Relaxed crystal structures

AlBO3 (Cc), relaxed in r2SCAN:
{"group": "Cc", "cell": {"a": 8.572, "b": 4.915, "c": 5.417, "beta": 90.56}, "sites": [["Al", "4a", 0.192, 0.1781, 0.276], ["B", "4a", 0.8621, 0.1814, 0.1741], ["O", "4a", 0.2406, 0.1234, 0.5997], ["O", "4a", 0.3228, 0.4189, 0.1869], ["O", "4a", 0.0048, 0.2798, 0.2151]]}

Ba6Al2O9 (I4/m), relaxed in r2SCAN:
{"group": "I4/m", "cell": {"a": 7.24, "c": 11.455}, "sites": [["Ba", "4e", 0, 0, 0.2425], ["Ba", "8h", 0.1685, 0.6817, 0], ["Al", "4d", 0, 0.5, 0.25], ["O", "2a", 0, 0, 0], ["O", "16i", 0.1031, 0.6635, 0.347]]}

Ba3AlO5 (P4/mbm), relaxed in r2SCAN0:
{"group": "P4/mbm", "cell": {"a": 7.218, "c": 11.871}, "sites": [["Ba", "4e", 0, 0, 0.2379], ["Ba", "4g", 0.1788, 0.6788, 0], ["Ba", "4h", 0.3157, 0.8157, 0.5], ["Al", "4f", 0, 0.5, 0.2408], ["O", "2a", 0, 0, 0], ["O", "2b", 0, 0, 0.5], ["O", "8k", 0.1154, 0.6154, 0.351], ["O", "8k", 0.36, 0.86, 0.1597]]}
